Relaxed point defects in ScHf3N4 (Pm-3m)

Each is one defect in a periodic cell, named by the atoms that it adds and removes. Nearby atoms may have rearranged, and its site needn't be the most stable one. Unless it was free, the lattice is the bulk crystal's, which may come from another functional.

One interstitial Ni atom (Hf24N32NiSc8), relaxed in r2SCAN with the lattice free:
65
Lattice="9.0895 0.0025 0.0025 0.0025 9.0895 -0.0025 0.0025 -0.0025 9.0895" pbc="T T T"
N 2.277 0.005 0.002
N 4.543 2.271 0.002
N 6.827 4.543 0.007
N 0.007 6.811 0.004
Hf 8.948 2.101 2.098
Hf 2.45 4.69 2.096
N 2.302 2.246 2.243
N 9.045 4.595 2.235
N 4.543 0.005 2.269
Hf 4.573 2.258 2.255
N 6.802 2.273 2.27
Hf 6.809 4.533 2.256
N 4.583 4.554 2.257
Hf 0.017 6.829 2.253
N 2.278 6.836 2.268
Hf 4.551 6.848 2.258
N 6.834 6.807 2.271
Hf 2.293 9.065 2.252
Hf 6.793 9.089 2.258
N 9.086 9.058 2.257
Ni 1.087 3.461 3.459
N 6.827 0.01 4.541
Hf 6.809 2.258 4.531
N 6.783 4.542 4.539
Hf 2.292 6.829 4.528
N 4.541 6.811 4.538
N 0.008 6.855 4.537
N 2.291 9.055 4.549
Sc 4.585 9.056 4.548
N 9.045 2.238 4.592
N 4.583 2.26 4.551
N 2.313 4.593 4.59
Sc 4.555 4.557 4.554
Hf 6.794 6.846 4.575
Sc 9.084 9.085 4.554
Hf 2.45 2.099 4.687
Sc 8.914 4.727 4.724
N 0.007 0.007 6.808
Hf 0.017 2.256 6.826
N 2.278 2.271 6.833
Hf 4.551 2.261 6.845
N 6.834 2.274 6.804
Hf 2.292 4.531 6.826
N 4.541 4.541 6.808
Hf 6.794 4.578 6.843
N 2.277 6.804 6.801
Hf 4.58 6.821 6.818
N 6.809 6.831 6.829
Hf 9.063 6.846 6.843
Hf 2.29 9.087 6.842
N 4.567 9.073 6.83
Hf 6.819 9.061 6.818
N 0.008 4.54 6.852
Hf 2.293 2.255 9.062
Hf 6.793 2.261 9.086
N 9.086 2.26 9.055
N 2.291 4.552 9.052
Sc 4.585 4.55 9.053
Sc 9.084 4.557 9.082
Hf 2.29 6.845 9.084
N 4.567 6.833 9.07
Hf 6.819 6.821 9.058
Sc 4.559 9.081 9.078
N 6.808 9.073 9.07
Sc 9.09 9.056 9.053
